Relaxed point defects in BaAs2Se4 (P21/c)

Each is one defect in a periodic cell, named by the atoms that it adds and removes. Nearby atoms may have rearranged, and its site needn't be the most stable one. Unless it was free, the lattice is the bulk crystal's, which may come from another functional.

Se in place of one Ba atom (As32Ba15Se65, charge -4), loosely relaxed in r2SCAN+rVV10:
112
Lattice="9.0689 -8.4979 0.0001 9.0689 8.4979 0.0001 -4.2655 0 20.1732" pbc="T T T"
As 5.878 -2.926 0.096
As 8.454 2.731 0.097
As 9.648 6.375 0.311
As 8.664 -6.189 0.672
Se 7.711 -1.437 0.786
Se 12.9 -1.658 0.933
Se 16.506 -1.34 0.94
Se 4.039 -1.532 1.064
Se 9.986 -4.337 1.482
Se 5.961 3.768 1.518
Se 9.874 4.305 1.501
Se 5.949 -4.775 1.618
As 1.492 -0.398 2.289
As 14.108 -0.062 2.308
As 5.382 0.078 2.421
As 10.171 -0.104 2.555
Se 8.739 -7.388 2.83
Se 12.152 1.329 2.916
Se 8.494 1.467 2.997
Se 3.562 1.447 3.088
Ba 3.448 -3.727 3.606
Ba 12.59 -3.779 3.697
Ba 7.955 -3.608 3.902
Ba 7.862 4.967 3.921
Se 14.548 -1.253 4.32
Se 1.268 -1.488 4.414
Se 5.686 -1.229 4.446
Se 10.295 -1.434 4.598
Se 5.64 -5.505 5.099
Se 10.354 -5.424 5.615
Se 5.692 2.906 5.621
Se 10.291 3.075 5.621
Ba 8.052 0.591 6.068
Ba 3.3 0.45 6.153
Ba 12.509 0.546 6.211
Se 6.514 -7.351 7.004
Se 3.65 -2.906 6.972
Se 7.477 5.727 7.082
Se 7.428 -3.045 7.156
Se 12.823 -2.933 7.183
As 5.621 -4.605 7.319
As 10.786 -4.273 7.637
As 10.772 4.304 7.627
As 5.769 4.165 7.663
Se 10.065 -0.469 8.39
Se 0.746 -0.338 8.411
Se 5.984 -0.017 8.556
Se 15.245 -0.231 8.889
Se 2.901 2.543 8.984
Se 12.018 2.681 8.98
Se 8.329 2.874 9.332
As 8.071 6.806 9.431
As 7.333 -1.771 9.483
Se 8.367 -5.533 9.664
As 10.172 1.345 9.947
As 3.714 -1.383 10.141
As 1.059 1.415 10.202
As 12.725 -1.377 10.301
As 6.552 1.645 10.574
Se 5.493 -2.956 10.738
As 6.598 -6.893 10.767
Se 1.846 -2.684 11.147
Se 10.873 -2.733 11.224
Se 5.323 5.657 11.245
Se 7.898 -0.067 11.563
Se -1.057 -0.119 11.7
Se 3.84 0.409 11.724
Se 12.801 0.535 11.771
As 3.389 4.343 12.427
As 3.093 -4.287 12.475
As 8.252 -4.204 12.729
As 8.226 4.438 12.664
Se 1.111 2.906 13.139
Se 6.463 2.899 13.071
Se 10.144 2.933 13.113
Se 6.388 -5.651 13.163
Ba 10.461 -0.51 13.869
Ba 1.405 -0.44 13.906
Ba 5.866 -0.583 14.06
Ba 5.797 7.927 14.07
Se 3.541 -3.041 14.481
Se 3.573 5.476 14.545
Se 8.192 5.675 14.727
Se 8.185 -2.851 14.769
Se 3.622 1.431 15.501
Se 12.609 1.459 15.519
Se 8.244 1.233 15.748
Se -0.85 1.171 15.833
Ba 5.902 -4.839 16.254
Ba 5.923 3.72 16.323
Ba 1.283 3.709 16.424
Ba 10.376 3.789 16.449
Se 5.381 -1.366 17.165
Se 1.661 -1.314 17.184
Se 10.694 -1.305 17.165
Se 5.38 7.132 17.166
As 12.727 0.132 17.564
As 3.64 0.163 17.565
As -0.396 -0.096 17.83
As 8.669 -0.021 17.773
Se 7.925 -3.902 18.547
Se 8.027 4.825 18.511
Se 3.805 -4.317 18.628
Se 3.717 4.314 18.591
Se 9.89 1.586 19.119
Se 0.842 1.509 19.16
Se 6.191 1.54 19.159
Se 6.252 -7.248 19.488
As 5.194 -2.72 19.689
As 7.995 2.961 19.985
As 10.668 -2.93 20.106
As -1.02 2.813 20.15

Se in place of one Ba atom (As32Ba15Se65, charge +1, atomic moments summing to 0.7 μB), loosely relaxed in r2SCAN+rVV10:
112
Lattice="9.0689 -8.4979 0.0001 9.0689 8.4979 0.0001 -4.2655 0 20.1732" pbc="T T T"
As 12.371 2.897 0.01
As 5.886 -2.895 0.07
As 8.657 -5.978 0.505
As 8.234 2.687 0.677
Se 7.702 7.13 0.69
Se 7.66 -1.399 0.79
Se 3.986 -1.58 1.021
Se 13.164 -1.732 1.091
Se 10.051 -4.289 1.47
Se 9.901 4.228 1.535
Se 6 -4.726 1.617
Se 6.097 3.696 1.551
As 10.59 0.13 1.768
As 14.435 -0.034 2.29
As 5.209 0.02 2.388
As 1.366 -0.162 2.562
Se 8.634 -7.156 2.936
Se 8.778 1.204 2.915
Se 12.403 1.301 2.872
Se 3.231 1.356 3.029
Ba 3.539 -3.761 3.681
Ba 8.008 -3.693 3.936
Ba 7.863 4.929 3.974
Se 5.674 -1.206 4.414
Se 14.779 -1.102 4.389
Se 10.499 -1.544 4.509
Se 1.272 -1.422 4.622
Se 12.13 -3.193 4.796
Se 5.712 -5.687 5.386
Se 5.636 2.897 5.422
Se 10.345 3.04 5.6
Se 10.223 -5.515 5.803
Ba 8.04 -7.952 6.128
Ba 8.028 0.647 6.102
Ba 12.501 0.52 6.272
Ba 3.406 0.495 6.35
Se 3.736 -2.969 7.013
Se 7.425 -2.953 7.131
Se 12.711 -2.877 7.084
Se 7.522 5.606 7.133
As 5.682 4.139 7.441
As 5.629 -4.477 7.472
As 10.79 4.247 7.641
As 10.272 -4.468 7.965
Se 10.037 -0.479 8.359
Se 0.964 -0.596 8.484
Se 6.02 -0.022 8.57
Se 15.027 0.017 8.594
Se 12.017 2.645 8.992
Se 8.452 -5.725 9.122
Se 2.9 2.649 9.087
Se 8.345 2.859 9.317
As 7.403 6.844 9.524
As 7.347 -1.753 9.563
As 10.129 1.321 9.927
As 1.092 1.258 10.027
As 3.731 -1.399 10.142
As 12.85 -1.387 10.082
As 6.493 1.645 10.573
As 6.127 -6.934 10.839
Se 5.519 -2.958 10.772
Se 5.483 5.588 10.788
Se 1.847 -2.692 11.111
Se 10.907 -2.52 11.141
Se -1.284 0.009 11.583
Se 7.858 -0.046 11.572
Se 3.849 0.435 11.685
Se 13.025 0.533 11.665
As 3.067 4.322 12.437
As 3.082 -4.257 12.497
As 8.151 -4.124 12.57
As 8.219 4.42 12.647
Se 6.449 2.892 13.012
Se 1.063 2.977 13.03
Se 6.352 -5.637 13.11
Se 10.14 2.944 13.12
Ba 1.394 -0.452 13.796
Ba 10.384 -0.42 13.922
Ba 5.805 -0.544 14.084
Ba 5.847 7.937 14.149
Se 3.516 -3.021 14.506
Se 3.476 5.527 14.478
Se 8.138 -2.856 14.616
Se 8.199 5.686 14.705
Se 3.544 1.467 15.513
Se 12.63 1.425 15.556
Se -0.843 1.228 15.751
Se 8.179 1.222 15.877
Ba 5.896 3.733 16.1
Ba 5.914 -4.814 16.263
Ba 1.265 3.787 16.415
Ba 10.353 3.791 16.468
Se 1.602 -1.295 17.108
Se 5.307 -1.329 17.209
Se 10.656 -1.303 17.206
Se 5.308 7.082 17.218
As 12.628 0.131 17.613
As 3.535 0.175 17.573
As -0.399 -0.008 17.771
As 8.648 0.002 17.915
Se 7.94 -3.746 18.54
Se 7.857 4.62 18.547
Se 3.869 -4.261 18.685
Se 3.937 4.152 18.675
Se 0.841 1.589 19.095
Se 9.98 1.593 19.19
Se 6.257 -7.137 19.402
As 5.242 -2.611 19.744
Se 6.346 1.236 19.675
As 5.305 5.849 19.712
As 10.741 -2.862 20.142
As -1.05 2.908 20.079

Se in place of one As atom (As31Ba16Se65, charge +1), loosely relaxed in r2SCAN+rVV10:
112
Lattice="9.0689 -8.4979 0.0001 9.0689 8.4979 0.0001 -4.2655 0 20.1732" pbc="T T T"
As 5.88 -2.916 0.089
As 14.951 -2.922 0.082
As 8.636 -5.947 0.502
As 8.626 2.536 0.505
Se 7.646 -1.354 0.748
Se 7.652 7.135 0.735
Se 3.995 -1.602 1.044
Se 13.056 -1.615 1.025
Se 9.978 -4.228 1.506
Se 9.973 4.26 1.493
Se 5.986 -4.75 1.634
Se 5.988 3.75 1.639
As 5.258 -0.031 2.395
As 14.295 -0.019 2.367
As 1.312 -0.193 2.572
As 10.34 -0.22 2.565
Se 8.614 -7.164 2.938
Se 12.275 1.249 3.011
Se 3.255 1.283 3.006
Se 8.608 1.342 2.968
Ba 3.523 -3.822 3.699
Ba 12.623 -3.789 3.753
Ba 7.946 -3.706 3.998
Ba 7.965 4.824 3.987
Se 5.669 -1.259 4.441
Se 14.742 -1.238 4.4
Se 10.31 -1.477 4.639
Se 1.283 -1.448 4.642
Se 5.664 -5.741 5.428
Se 5.741 2.823 5.478
Se 10.368 -5.501 5.616
Se 10.368 3 5.683
Ba 8.073 -7.93 6.073
Ba 8.093 0.563 6.117
Ba 12.501 0.39 6.325
Ba 3.469 0.474 6.307
Se 3.725 -2.97 7.04
Se 12.857 -2.997 7.156
Se 7.526 5.626 7.155
Se 7.416 -3.127 7.286
As 5.523 -4.562 7.522
As 5.728 4.097 7.535
As 10.568 -4.268 7.666
As 10.782 4.233 7.699
Se 1.028 -0.455 8.464
Se 10.07 -0.505 8.466
Se 6.032 -0.034 8.581
Se 15.11 0.032 8.598
Se 8.511 -5.444 8.835
Se 2.935 2.777 9.023
Se 12.028 2.641 9.058
Se 8.397 2.867 9.376
As 7.4 6.808 9.578
As 7.334 -1.723 9.672
Se 1.029 1.48 9.827
As 12.873 -1.432 9.975
As 10.161 1.32 10.008
As 3.722 -1.322 10.2
As 6.51 1.705 10.586
As 6.129 -6.938 10.783
Se 5.552 5.588 10.765
Se 5.492 -2.877 10.893
Se 1.827 -2.629 11.139
Se 10.967 -2.539 11.097
Se 7.835 -0.012 11.602
Se -1.235 0.061 11.572
Se 13.101 0.509 11.619
Se 3.809 0.529 11.712
As 3.074 -4.213 12.495
As 3.087 4.308 12.454
As 8.121 -4.101 12.597
As 8.23 4.442 12.646
Se 6.446 2.92 13.006
Se 1.062 2.996 12.993
Se 6.35 -5.621 13.131
Se 10.146 2.973 13.133
Ba 1.382 -0.437 13.845
Ba 10.426 -0.425 13.874
Ba 5.78 -0.553 14.075
Ba 5.874 7.956 14.144
Se 3.496 -3.002 14.524
Se 3.507 5.511 14.486
Se 8.158 -2.827 14.633
Se 8.184 5.685 14.713
Se 3.546 1.471 15.547
Se 12.622 1.456 15.531
Se -0.84 1.25 15.786
Se 8.207 1.237 15.774
Ba 5.921 3.691 16.19
Ba 5.911 -4.806 16.252
Ba 1.275 3.805 16.44
Ba 10.342 3.807 16.48
Se 1.589 -1.273 17.168
Se 5.274 -1.34 17.221
Se 10.633 -1.285 17.159
Se 5.264 7.135 17.216
As 3.525 0.201 17.612
As 12.58 0.177 17.593
As -0.409 0.019 17.819
As 8.633 0.017 17.813
Se 7.913 -3.743 18.552
Se 7.891 4.739 18.551
Se 3.882 -4.254 18.697
Se 3.897 4.215 18.679
Se 0.833 1.61 19.163
Se 9.892 1.6 19.156
Se 6.227 -7.131 19.427
Se 6.227 1.349 19.45
As 5.237 -2.545 19.697
As 5.238 5.933 19.688
As -1.067 2.916 20.096
As 7.995 2.908 20.102

Ba in place of one Se atom (As32Ba17Se63, charge +2), loosely relaxed in r2SCAN+rVV10:
112
Lattice="9.0689 -8.4979 0.0001 9.0689 8.4979 0.0001 -4.2655 0 20.1732" pbc="T T T"
As 5.86 -3.004 0.124
As 14.699 -3.1 0.181
As 8.594 2.523 0.223
As 8.675 -5.933 0.646
Se 7.339 6.891 0.986
Se 12.901 -1.593 1.108
Se 4.064 -1.55 1.102
Se 7.587 -1.482 1.131
Se 9.886 4.165 1.521
Se 6.002 -4.848 1.647
Se 10.135 -4.26 1.583
Se 5.738 3.681 1.866
As 1.233 -0.805 2.123
As 5.862 -0.218 2.248
As 14.172 0.063 2.372
Se 8.776 -7.462 2.697
As 10.237 -0.169 2.7
Ba 3.073 1.623 2.666
Se 8.482 1.367 3.028
Se 12.182 1.322 3.084
Ba 3.585 -3.812 3.745
Ba 7.982 -3.663 4.024
Ba 12.648 -3.36 3.952
Ba 7.935 4.835 4.002
Se 5.73 -1.202 4.423
Se 14.773 -1.061 4.439
Se 1.376 -1.433 4.457
Se 10.237 -1.376 4.809
Se 5.536 2.751 5.389
Se 5.766 -5.696 5.485
Se 10.532 -5.619 5.49
Se 10.381 3.062 5.703
Ba 8.143 -7.914 6.038
Ba 8.073 0.681 6.195
Ba 12.49 0.536 6.443
Ba 3.492 0.294 6.696
Se 3.797 -2.989 7.066
Se 7.332 5.525 7.107
Se 12.756 -2.974 7.228
Se 7.488 -2.893 7.172
As 5.59 3.984 7.504
As 5.756 -4.44 7.555
As 10.794 -4.396 7.61
As 10.824 4.29 7.728
Se 0.901 -0.601 8.411
Se 10.054 -0.431 8.531
Se 15.139 -0.052 8.526
Se 6.096 0.054 8.65
Se 2.92 2.586 9.072
Se 12.056 2.71 9.102
Se 8.348 -5.681 9.264
Se 8.392 2.968 9.403
As 7.349 6.714 9.598
As 7.429 -1.654 9.655
As 1.002 1.248 9.954
As 12.792 -1.353 10.14
As 10.175 1.408 10.072
As 3.76 -1.295 10.197
As 6.46 -6.881 10.495
As 6.554 1.791 10.645
Se 5.486 5.565 10.807
Se 5.534 -2.825 10.88
Se 10.903 -2.651 11.079
Se 1.861 -2.618 11.089
Se -1.26 -0.071 11.543
Se 7.904 0.046 11.601
Se 12.919 0.476 11.686
Se 3.819 0.557 11.718
As 3.087 4.244 12.407
As 3.091 -4.21 12.451
As 8.18 -4.091 12.589
As 8.234 4.489 12.684
Se 6.447 -5.647 12.975
Se 1.07 2.941 12.996
Se 6.489 2.937 13.087
Se 10.161 3 13.1
Ba 10.459 -0.469 13.805
Ba 1.368 -0.443 13.795
Ba 5.824 -0.571 13.958
Ba 5.79 7.915 14.093
Se 3.483 -2.971 14.481
Se 3.521 5.451 14.452
Se 8.15 -2.819 14.649
Se 8.18 5.716 14.76
Se 12.579 1.421 15.528
Se 3.593 1.407 15.587
Se 8.226 1.226 15.735
Se -0.881 1.264 15.709
Ba 5.796 -4.815 16.031
Ba 5.916 3.726 16.309
Ba 1.303 3.809 16.264
Ba 10.328 3.78 16.425
Se 5.344 -1.3 17.137
Se 1.578 -1.258 17.22
Se 10.677 -1.343 17.173
Se 5.325 7.111 17.252
As 12.641 0.127 17.579
As 3.507 0.209 17.647
As -0.466 0.047 17.728
As 8.688 -0.009 17.74
Se 7.705 -3.539 18.377
Se 7.984 4.779 18.621
Se 3.853 -4.151 18.692
Se 3.753 4.245 18.745
Se 0.757 1.753 18.992
Se 9.903 1.565 19.131
Se 6.225 -7.067 19.342
As 5.514 -2.593 19.275
Se 6.226 1.418 19.254
As 7.921 -5.462 19.865
As 8.026 2.891 20.063
As 5.103 6.001 20.137

Ba in place of one Se atom (As32Ba17Se63, charge +4), loosely relaxed in r2SCAN+rVV10:
112
Lattice="9.0689 -8.4979 0.0001 9.0689 8.4979 0.0001 -4.2655 0 20.1732" pbc="T T T"
As 5.822 -2.914 0.141
As 12.202 2.877 0.062
As 14.777 -3.017 0.322
As 8.605 -5.782 0.522
As 8.611 2.547 0.5
Se 7.434 7.135 0.863
Se 7.55 -1.44 1.092
Se 12.96 -1.554 1.153
Se 4.011 -1.507 1.152
Se 9.925 4.255 1.533
Se 6.026 -4.772 1.628
Se 10.131 -4.261 1.578
Se 5.747 3.682 1.883
As 0.465 -0.808 2.216
As 5.875 -0.178 2.276
As 14.319 0.046 2.402
Ba 2.986 1.442 2.541
As 10.345 -0.179 2.661
Se 8.696 -7.213 2.849
Se 8.488 1.303 2.978
Se 12.245 1.315 3.076
Ba 3.545 -3.818 3.744
Ba 12.66 -3.394 4.001
Ba 7.985 -3.64 4.055
Ba 7.93 4.626 4.118
Se 1.163 -1.469 4.398
Se 5.701 -1.173 4.428
Se 14.868 -1.117 4.439
Se 10.265 -1.348 4.773
Se 5.524 2.704 5.442
Se 5.754 -5.681 5.453
Se 10.55 -5.639 5.48
Se 10.401 3.028 5.719
Ba 8.109 -7.881 6.146
Ba 8.095 0.65 6.24
Ba 12.522 0.529 6.438
Ba 3.475 0.322 6.753
Se 3.756 -2.959 7.028
Se 7.334 5.543 7.13
Se 7.491 -2.887 7.164
Se 12.769 -2.967 7.258
As 5.729 -4.408 7.51
As 5.606 3.991 7.534
As 10.813 -4.404 7.607
As 10.816 4.283 7.737
Se 0.905 -0.611 8.451
Se 10.098 -0.466 8.531
Se 15.108 -0.065 8.572
Se 6.109 0.002 8.653
Se 2.927 2.6 9.094
Se 12.075 2.716 9.091
Se 8.342 -5.676 9.236
Se 8.398 2.937 9.343
As 7.353 6.724 9.645
As 7.446 -1.691 9.682
As 1.003 1.261 9.966
As 10.196 1.397 10.044
As 12.784 -1.355 10.173
As 3.762 -1.313 10.197
As 6.465 -6.855 10.479
As 6.569 1.753 10.578
Se 5.539 -2.838 10.898
Se 5.497 5.593 10.89
Se 10.887 -2.662 11.083
Se 1.872 -2.647 11.088
Se -1.235 -0.034 11.53
Se 7.924 0.032 11.579
Se 12.88 0.508 11.685
Se 3.821 0.555 11.697
As 3.116 -4.233 12.444
As 3.076 4.229 12.384
As 8.184 -4.105 12.606
As 8.253 4.451 12.678
Se 6.445 -5.655 12.986
Se 1.07 2.916 12.984
Se 6.515 2.888 13.036
Se 10.184 2.968 13.083
Ba 1.387 -0.48 13.764
Ba 10.458 -0.485 13.805
Ba 5.824 -0.62 13.907
Ba 5.796 7.873 13.966
Se 3.517 5.446 14.43
Se 3.504 -3.002 14.489
Se 8.162 -2.824 14.669
Se 8.179 5.704 14.753
Se 3.592 1.345 15.576
Se 12.61 1.356 15.612
Se -0.872 1.234 15.68
Se 8.22 1.227 15.74
Ba 5.836 -4.835 16.028
Ba 5.877 3.671 16.105
Ba 1.327 3.787 16.198
Ba 10.348 3.785 16.349
Se 1.588 -1.272 17.207
Se 5.379 -1.279 17.159
Se 5.353 7.111 17.166
Se 10.64 -1.288 17.262
As -0.441 0.067 17.708
As 12.619 0.124 17.665
As 3.504 0.197 17.659
As 8.644 0.071 17.785
Se 7.765 -3.52 18.385
Se 7.702 4.763 18.624
Se 3.916 -4.075 18.713
Se 3.859 4.205 18.669
Se 0.777 1.778 18.983
Se 9.838 1.713 19.154
Se 6.205 -7.034 19.321
As 5.643 -2.53 19.297
As 5.492 5.785 19.438
Se 6.202 1.344 19.544
As 7.929 -5.469 19.855

Ba in place of one Se atom (As32Ba17Se63, charge -2), relaxed in r2SCAN+rVV10:
112
Lattice="9.0689 -8.4979 0.0001 9.0689 8.4979 0.0001 -4.2655 0 20.1732" pbc="T T T"
As 8.618 2.591 0.108
As 14.69 -3.136 0.321
As 9.414 6.166 0.436
As 8.393 -5.663 0.462
Se 7.667 -1.215 0.817
Se 12.828 -1.638 1.184
Se 4.158 -1.673 1.263
Se 7.277 6.817 1.324
Se 6.202 -4.696 1.473
Se 10.008 -4.297 1.578
Ba 3.056 1.548 1.558
Se 9.918 4.147 1.638
Se 5.642 3.568 1.91
As 1.3 -0.934 2.54
As 14.078 0.01 2.481
As 5.618 -0.213 2.641
As 10.099 -0.144 2.749
Se 8.962 -7.535 2.755
Se 12.117 1.303 3.142
Se 8.373 1.352 3.202
Ba 3.549 -3.905 3.895
Ba 12.529 -3.573 3.996
Ba 7.959 -3.677 4.1
Ba 7.829 4.599 4.096
Se 14.62 -1.185 4.511
Se 5.67 -1.395 4.714
Se 1.176 -1.789 4.761
Se 10.219 -1.409 4.81
Se 5.728 -5.766 5.429
Se 5.518 2.719 5.509
Se 10.39 -5.596 5.572
Se 10.34 2.944 5.794
Ba 8.049 -8.011 5.967
Ba 8.004 0.549 6.386
Ba 3.397 0.333 6.464
Ba 12.461 0.472 6.513
Se 7.338 5.477 7.149
Se 3.751 -3.058 7.167
Se 7.52 -2.981 7.223
Se 12.726 -3.003 7.242
As 5.787 -4.483 7.536
As 5.579 3.959 7.602
As 10.715 -4.37 7.678
As 10.761 4.199 7.817
Se 0.871 -0.518 8.362
Se 15.115 -0.016 8.495
Se 10.124 -0.584 8.552
Se 5.822 -0.005 8.631
Se 2.91 2.574 9.031
Se 12.021 2.643 9.183
Se 8.354 2.72 9.206
Se 8.411 -5.645 9.352
As 7.367 6.799 9.556
As 3.795 -1.268 10.034
As 1.049 1.247 10.003
As 10.114 1.28 10.04
As 12.846 -1.364 10.169
As 7.523 -2.083 10.349
As 6.299 1.525 10.399
As 6.498 -6.782 10.598
Se 5.575 5.584 10.809
Se 5.326 -2.924 10.933
Se 10.999 -2.714 11.141
Se 1.765 -2.569 11.141
Se -1.222 -0.026 11.563
Se 7.778 -0.074 11.67
Se 3.95 0.501 11.673
Se 12.976 0.494 11.702
As 8.426 -3.86 12.208
As 3.006 -4.17 12.441
As 3.266 4.159 12.464
Se 6.577 -5.358 12.734
As 8.11 4.359 12.701
Se 1.417 2.802 13.061
Se 10.121 2.978 13.13
Se 6.428 2.806 13.228
Ba 10.522 -0.436 13.749
Ba 1.446 -0.437 13.779
Ba 5.839 -0.524 14.133
Ba 5.825 7.901 14.063
Se 8.249 -2.754 14.365
Se 3.487 -2.967 14.505
Se 3.629 5.502 14.475
Se 8.201 5.723 14.719
Se -0.856 1.313 15.507
Se 12.651 1.486 15.453
Se 3.604 1.427 15.6
Se 8.302 1.235 15.777
Ba 5.929 -4.764 15.876
Ba 1.371 3.846 16.122
Ba 5.919 3.775 16.322
Ba 10.373 3.844 16.411
Se 10.825 -1.275 17.177
Se 1.533 -1.189 17.208
Se 5.243 -1.272 17.332
Se 5.449 7.22 17.271
As 12.752 0.241 17.529
As -0.687 0.22 17.632
As 3.41 0.26 17.676
Se 7.995 -3.292 17.805
As 8.81 0.013 17.776
Se 3.99 -4.174 18.626
Se 8.043 4.836 18.587
Se 6.381 -6.749 18.714
Se 0.785 1.816 18.814
Se 3.738 4.308 18.789
Se 6.306 1.522 19.192
Se 10.007 1.624 19.151
As 8.021 -5.049 19.295
As 5.235 -2.326 19.593
As 8.099 2.969 20.019
As 1.687 -2.729 20.13

Ba in place of one Se atom (As32Ba17Se63, charge -4), loosely relaxed in r2SCAN+rVV10:
112
Lattice="9.0689 -8.4979 0.0001 9.0689 8.4979 0.0001 -4.2655 0 20.1732" pbc="T T T"
As 14.956 -2.896 0.036
As 5.835 -2.952 0.13
As 3.167 2.967 0.07
As 8.628 2.645 0.558
Se 7.665 7.193 0.645
Se 7.672 -1.524 0.927
Se 3.957 -1.588 1.048
Se 13.105 -1.554 1.005
Se 10.178 -4.313 1.514
Se 10.052 4.29 1.534
Se 5.826 -4.792 1.604
Se 6.037 3.833 1.668
As 14.346 0.072 2.328
As 5.179 0.036 2.39
As 10.346 -0.142 2.498
As 1.15 -0.154 2.628
Se 8.551 1.348 2.946
Se 12.303 1.365 2.872
Se 8.51 -7.144 3.033
Se 3.164 1.305 3.02
Ba 12.611 -3.71 3.734
Ba 3.582 -3.732 3.804
Ba 7.985 -3.658 3.751
Ba 7.999 4.796 4.036
Se 14.787 -1.195 4.337
Se 5.667 -1.16 4.414
Se 10.378 -1.324 4.567
Se 1.244 -1.443 4.69
Se 5.844 -5.595 5.288
Se 5.65 2.819 5.482
Se 10.321 -5.435 5.586
Se 10.401 3.009 5.632
Ba 8.039 -7.873 6.163
Ba 12.705 0.617 6.15
Ba 8.135 0.666 6.215
Ba 3.375 0.492 6.37
Se 7.925 -2.607 6.796
Se 12.573 -2.787 6.994
Se 7.327 5.719 7.049
Se 3.649 -2.925 7.14
As 5.962 -4.002 7.397
As 5.552 4.218 7.468
As 10.594 -4.11 7.571
As 10.618 4.272 7.642
Se 5.9 -0.191 8.437
Se 0.971 -0.469 8.567
Se 10.6 0.252 8.565
Se 4.44 -5.822 8.829
Se 15.086 -0.23 8.756
Se 2.789 2.78 8.971
Se 8.078 -5.669 9.145
As 6.942 -2.338 9.323
Se 8.167 2.951 9.254
As 11.146 2.453 9.429
As 5.978 1.991 9.538
As 0.948 1.455 9.993
As 7.459 6.692 9.962
As 12.801 -1.348 10.338
As 6.21 -6.904 10.403
As 3.623 -1.338 10.414
Ba 8.321 0.294 10.916
Se 5.489 5.576 11.12
Se 1.777 -2.846 11.196
Se 10.783 -2.554 11.312
Se 5.533 -2.432 11.504
Se -1.125 -0.132 11.67
Se 3.471 0.559 11.813
Se 12.853 0.457 11.906
As 3.109 -4.391 12.495
As 2.938 4.226 12.535
As 8.056 -4.182 12.649
As 8.148 4.115 12.672
Se 6.523 2.444 12.983
Se 6.363 -5.727 13.151
Se 10.143 2.722 13.151
Se 0.971 2.909 13.202
Ba 1.281 -0.626 13.892
Ba 5.866 7.846 14.128
Ba 10.631 -0.585 14.246
Ba 5.611 -0.544 14.19
Se 3.432 -3.152 14.531
Se 8.112 -2.748 14.598
Se 3.543 5.327 14.609
Se 8.099 5.471 14.729
Se 3.406 1.398 15.633
Se -0.846 1.144 15.802
Se 8.182 1.053 15.776
Se 12.656 1.472 15.785
Ba 5.957 -4.814 16.212
Ba 5.933 3.442 16.185
Ba 10.294 3.687 16.481
Ba 1.191 3.752 16.516
Se 5.262 -1.474 17.192
Se 1.584 -1.408 17.203
Se 10.406 -1.529 17.266
Se 5.186 7.387 17.398
As 3.531 0.041 17.657
As 8.538 -0.175 17.855
As -0.359 -0.024 17.878
As 12.421 0.381 17.973
Se 7.863 4.72 18.468
Se 7.897 -3.762 18.627
Se 3.898 4.259 18.627
Se 3.925 -4.34 18.656
Se 9.842 1.522 19.104
Se 0.898 1.603 19.144
Se 6.409 -7.132 19.27
Se 6.146 1.38 19.401
As 5.248 6.02 19.542
As 4.205 -6.369 19.923
As 5.363 -2.726 20.01
As 7.951 2.908 20.058

Ba in place of one Se atom (As32Ba17Se63, charge +3, atomic moments summing to 0.5 μB), relaxed in r2SCAN+rVV10:
112
Lattice="9.0689 -8.4979 0.0001 9.0689 8.4979 0.0001 -4.2655 0 20.1732" pbc="T T T"
As 12.228 2.888 0.003
As 5.81 -2.917 0.126
As 14.733 -3.134 0.186
As 8.596 -5.771 0.531
As 8.62 2.459 0.548
Se 7.401 6.933 0.662
Se 12.961 -1.647 1.103
Se 7.526 -1.411 1.081
Se 3.987 -1.541 1.177
Se 9.937 4.21 1.515
Se 6.033 -4.772 1.621
Se 10.123 -4.224 1.554
Se 5.809 3.66 1.892
As 5.822 -0.228 2.305
As 14.325 -0.034 2.332
As 0.618 -0.841 2.416
Ba 2.921 1.455 2.419
As 10.4 -0.215 2.64
Se 8.634 -7.267 2.848
Se 8.573 1.291 2.98
Se 12.315 1.264 3.062
Ba 3.589 -3.83 3.759
Ba 12.711 -3.438 3.972
Ba 8.025 -3.697 4.057
Ba 7.991 4.778 4.06
Se 14.878 -1.126 4.414
Se 5.781 -1.235 4.453
Se 1.423 -1.375 4.6
Se 10.299 -1.379 4.755
Se 5.616 2.738 5.433
Se 5.775 -5.706 5.477
Se 10.586 -5.627 5.489
Se 10.421 3.022 5.692
Ba 8.159 -7.899 6.123
Ba 8.12 0.644 6.216
Ba 12.543 0.499 6.427
Ba 3.525 0.341 6.701
Se 3.793 -2.98 7.063
Se 7.389 5.547 7.136
Se 12.818 -2.978 7.241
Se 7.495 -2.902 7.176
As 5.749 -4.441 7.538
As 5.666 3.988 7.535
As 10.847 -4.387 7.608
As 10.837 4.266 7.72
Se 0.945 -0.581 8.474
Se 10.1 -0.473 8.52
Se 15.141 -0.056 8.558
Se 6.126 -0.003 8.643
Se 2.948 2.604 9.095
Se 12.076 2.693 9.087
Se 8.362 -5.661 9.262
Se 8.406 2.924 9.344
As 7.374 6.735 9.641
As 7.442 -1.709 9.679
As 1.027 1.28 9.992
As 10.197 1.382 10.043
As 3.759 -1.326 10.189
As 12.805 -1.345 10.167
As 6.48 -6.845 10.483
As 6.567 1.743 10.576
Se 5.537 -2.853 10.891
Se 5.508 5.595 10.87
Se 1.862 -2.644 11.088
Se 10.904 -2.649 11.073
Se -1.249 -0.031 11.553
Se 7.911 0.027 11.588
Se 3.815 0.54 11.696
Se 12.897 0.507 11.691
As 3.083 4.25 12.396
As 3.083 -4.228 12.465
As 8.184 -4.084 12.593
As 8.22 4.465 12.675
Se 6.448 -5.639 12.975
Se 1.071 2.948 13.005
Se 6.486 2.9 13.042
Se 10.151 2.987 13.106
Ba 1.358 -0.45 13.771
Ba 10.443 -0.455 13.799
Ba 5.813 -0.585 13.934
Ba 5.775 7.921 14.038
Se 3.507 5.473 14.44
Se 3.461 -2.977 14.499
Se 8.139 -2.809 14.654
Se 8.16 5.73 14.743
Se 3.552 1.396 15.577
Se 12.554 1.398 15.61
Se -0.901 1.275 15.688
Se 8.186 1.235 15.75
Ba 5.783 -4.824 16.012
Ba 5.878 3.71 16.147
Ba 1.297 3.841 16.237
Ba 10.279 3.794 16.42
Se 5.284 -1.26 17.151
Se 10.604 -1.295 17.185
Se 1.539 -1.227 17.224
Se 5.288 7.141 17.245
As -0.496 0.103 17.722
As 12.553 0.135 17.663
As 3.449 0.252 17.665
As 8.624 0.05 17.785
Se 7.666 -3.434 18.299
Se 7.753 4.74 18.629
Se 3.864 -4.084 18.719
Se 3.805 4.105 18.66
Se 0.732 1.813 18.985
Se 9.86 1.64 19.155
Se 6.218 -6.964 19.327
As 5.57 -2.5 19.277
Se 6.219 1.296 19.56
As 5.22 5.786 19.589
As 7.919 -5.341 19.809
